Relaxed structures from a DFT study of gaseous Me2S2; name: dimethyl disulfide

They can include metastable forms and fragments. An ion may have rearranged or come apart. Learned potentials proposed many of the starting structures.

The neutral form of the molecule with SMILES CSSC (2 C, 6 H and 2 S atoms, singlet), relaxed in ωB97X-D3(BJ):
10
pbc="F F F"
C -1.044 1.215 -0.915
S -0.37 -0.364 -1.473
S 1.41 -0.443 -0.508
C 0.951 -1.143 1.092
H -0.379 2.032 -1.193
H -1.206 1.212 0.162
H -2.005 1.341 -1.419
H 0.482 -2.117 0.96
H 1.877 -1.258 1.66
H 0.283 -0.474 1.634

The cation of the molecule with SMILES CSSC (2 C, 6 H and 2 S atoms, charge +1, doublet), relaxed in ωB97X-D3(BJ):
10
pbc="F F F"
C -0.897 1.079 -1.702
S -0.894 -0.146 -0.384
S 0.892 0.148 0.386
C 0.897 -1.079 1.702
H -0.1 0.859 -2.412
H -0.792 2.077 -1.278
H -1.869 0.976 -2.185
H 0.792 -2.077 1.276
H 1.87 -0.977 2.184
H 0.101 -0.86 2.413

The anion of the molecule with SMILES CSSC (2 C, 6 H and 2 S atoms, charge -1, doublet), relaxed in ωB97X-D3(BJ):
10
pbc="F F F"
C -1.067 1.18 -0.921
S -0.669 -0.434 -1.633
S 1.753 -0.391 -0.39
C 0.984 -1.117 1.077
H -0.39 1.951 -1.297
H -0.982 1.164 0.17
H -2.094 1.458 -1.181
H 0.603 -2.118 0.863
H 1.717 -1.187 1.889
H 0.145 -0.507 1.423

The neutral form of the molecule with SMILES CS[S] (1 C, 3 H and 2 S atoms, doublet), relaxed in ωB97X-D3(BJ):
6
pbc="F F F"
C -0.592 -0.06 -0.035
S 0.865 0.995 -0.171
S 2.371 -0.159 0.237
H -1.465 0.555 -0.26
H -0.663 -0.454 0.979
H -0.517 -0.878 -0.75

The cation of the molecule with SMILES CS[S] (1 C, 3 H and 2 S atoms, charge +1, singlet), relaxed in ωB97X-D3(BJ):
6
pbc="F F F"
C -0.576 0.058 0.146
S 1.137 0.542 0.22
S 2.161 -0.581 -0.831
H -1.129 0.936 -0.208
H -0.881 -0.15 1.178
H -0.712 -0.804 -0.504

The anion of the molecule with SMILES CS[S] (1 C, 3 H and 2 S atoms, charge -1, singlet), relaxed in ωB97X-D3(BJ):
6
pbc="F F F"
C -0.074 -0.588 -0.01
S 0.938 0.797 -0.568
S -0.028 2.406 0.271
H -1.1 -0.473 -0.371
H -0.09 -0.625 1.083
H 0.353 -1.518 -0.404

The neutral form of the molecule with SMILES [CH2]SSC (2 C, 5 H and 2 S atoms, doublet), relaxed in ωB97X-D3(BJ):
9
pbc="F F F"
C -1.535 0.055 1.222
S -0.233 -1.043 1.274
S 1.347 0.066 0.629
C 1.1 0.034 -1.159
H -2.531 -0.356 1.319
H -1.355 1.12 1.261
H 1.911 0.624 -1.593
H 0.144 0.487 -1.418
H 1.151 -0.987 -1.535

The cation of the molecule with SMILES [CH2]SSC (2 C, 5 H and 2 S atoms, charge +1, singlet), relaxed in ωB97X-D3(BJ):
9
pbc="F F F"
C 1.464 0 -0.224
S 0.885 1.525 -0.956
S 0.142 0.718 0.753
C -1.318 -0.211 0.275
H 1.197 -0.925 -0.724
H 2.429 0.027 0.272
H -1.411 -1.041 0.979
H -1.219 -0.558 -0.752
H -2.169 0.464 0.378

The anion of the molecule with SMILES [CH2]SSC (2 C, 5 H and 2 S atoms, charge -1, singlet), relaxed in ωB97X-D3(BJ):
9
pbc="F F F"
C -1.726 -0.018 0.509
S -0.876 -0.987 1.509
S 1.531 -1.02 0.787
C 1.308 0.148 -0.55
H -1.799 1.055 0.679
H -2.14 -0.386 -0.429
H 1.88 1.068 -0.394
H 0.235 0.419 -0.594
H 1.586 -0.279 -1.518
